Tetragonal Sc3O4Br from first principles

Sc3O4Br was modelled from La3O4At (P4/mmm; itself a constructed crystal) by replacing La by Lu, then replacing At by Br, then replacing Lu by Sc.

We optimised the atoms and lattice with plane-wave HSE06 in VASP, keeping the symmetry. For comparison we relaxed it with r2SCAN (VASP) and the machine-learned potential MACE-MPA-0.

Computing times, on virtual CPUs of a shared Intel Xeon server
Method | k-points | One run
HSE06 (VASP) | 3×3×2 | 3.5 min on 6 CPUs
r2SCAN (VASP) | 6×6×3 | 2.5 min on 1 CPU
mTASK (VASP) | 6×6×3 | 12 min on 1 CPU
PBE0-1/3 (VASP) | 4×4×2 | 3.1 min on 12 CPUs
HSE06+BSE (VASP) | 8×8×3 | 13 min on 16 CPUs
MACE-MPA-0 | n/a | under 1 s on 1 CPU
One run is the wall time to compute the 8-atom cell from scratch, at fixed geometry with those k-points, plus any analysis of its bands, orbitals and charges, which differs between methods. Semilocal runs correct the energies, forces and stresses of HSE06 (VASP) for a coarse k-mesh, and a single run's time leaves them out. The time of a method with +BSE in its name includes its semilocal bands and screening, but not the run whose gap it borrows.

A machine-learned potential finds that this structure, once disturbed, distorts and gains at least 61 meV per atom. The formation energy's elemental references include the Br2 molecule. The HSE06 k-mesh is coarse, which can put its gap about 0.1 eV off.

The crystal is tetragonal (P4/mmm). Its primitive cell in JSON:
{"lattice_angstrom": [[3.6849, 0.0, 0.0], [0.0, 3.6849, 0.0], [0.0, 0.0, 8.589]], "species": ["O", "O", "O", "O", "Sc", "Sc", "Sc", "Br"], "fractional": [[0.0, 0.5, 0.15], [0.0, 0.5, 0.85], [0.5, 0.0, 0.15], [0.5, 0.0, 0.85], [0.0, 0.0, 0.0], [0.5, 0.5, 0.2423], [0.5, 0.5, 0.7577], [0.0, 0.0, 0.5]]}

At 0 K, HSE06 finds it unstable against strain.

Method | Band gap (eV) | Formation energy (eV/atom) | Volume per atom (Å³) | Harmonic-mean electron mass (m_e)
HSE06 | 3.15 | −3.272 | 14.58 | n/a
r2SCAN | 2.11 | −3.384 | 14.51 | 0.992
MACE-MPA-0 | n/a | −3.231 | 14.62 | n/a

In HSE06 the gap is direct. PBE0-1/3 typically makes a semiconductor's gap 1.1 eV too wide. The hybrid PBE0-1/3 in the program VASP disagrees on the band gap, giving 4.54 eV. LDA in the program GPAW has no result, as it didn't converge within the allowed steps. rSCAN in the program GPAW has no result, as it didn't converge within the allowed steps. Excitons were added by the Bethe-Salpeter equation (HSE06+BSE, in VASP), on r2SCAN bands moved rigidly to the gap of HSE06. The equation's k-mesh and limited bands can put its refractive index 5% off, or 10% near the absorption edge. HSE06's gap is often 1 to 3 eV too narrow in a wide-gap crystal, and about 1 eV in a thin film, which puts the excitons too low by as much, and an index up to 15% too high. In HSE06+BSE, the mean refractive index at 589 nm is 2.23.